Relaxed surfaces of BiW2S2Se2Cl2Br (P1)

Miller indices refer to the conventional cell with roughly a = 6.6 Å, b = 6.6 Å, c = 14.0 Å, alpha = 90.0°, beta = 90.0°, gamma = 120.0°. A slab's termination, or an adsorbate's site, needn't be the most stable one. Unless it was free, the lattice is the bulk crystal's, which may come from another functional.

A (001) slab (2 Bi, 2 Br, 4 Cl, 4 S, 4 Se and 4 W atoms), relaxed in r2SCAN with the first 7 atoms held:
20
Lattice="6.5698 0 0 -3.2846 5.6881 0 0 0 25.1364" pbc="T T F"
S 0.325 4.479 10.564
Se 1.969 1.636 10.771
Se 5.251 1.638 10.772
Se 3.609 4.482 10.772
Br 0.378 4.895 14.346
Br 0.389 1.163 14.367
Cl 3.638 3.024 14.558
Se 0.325 4.48 7.371
S 1.968 1.636 7.576
S 5.252 1.637 7.576
S 3.609 4.482 7.576
W 0.325 0.689 9.086
W 3.61 0.687 9.078
W -1.318 3.533 9.078
W 1.968 3.533 9.077
Bi 4.742 1.125 16.155
Bi -1.823 4.914 16.156
Cl 2.551 1.117 17.765
Cl -0.722 3.018 17.761
Cl 2.549 4.918 17.757

A (001) slab (2 Bi, 2 Br, 4 Cl, 4 S, 4 Se and 4 W atoms), relaxed in r2SCAN with the first 7 atoms held:
20
Lattice="6.5698 0 0 -3.2846 5.6881 0 0 0 25.0037" pbc="T T F"
Cl 2.554 1.115 10.79
Cl -0.725 3.016 10.786
Cl 2.549 4.922 10.782
Se 4.735 1.14 14.232
S 1.448 1.142 14.438
S -0.191 3.987 14.438
S 3.094 3.983 14.438
Br 0.385 1.157 7.384
Br 0.382 4.882 7.38
Cl 3.633 3.023 7.59
Bi 4.743 1.125 9.177
Bi -1.824 4.914 9.178
W 3.093 0.195 15.94
W 6.376 0.193 15.94
W 1.45 3.037 15.947
W 4.736 3.036 15.94
S 4.735 1.141 17.429
Se 1.449 1.142 17.632
Se -0.191 3.986 17.632
Se 3.093 3.984 17.632
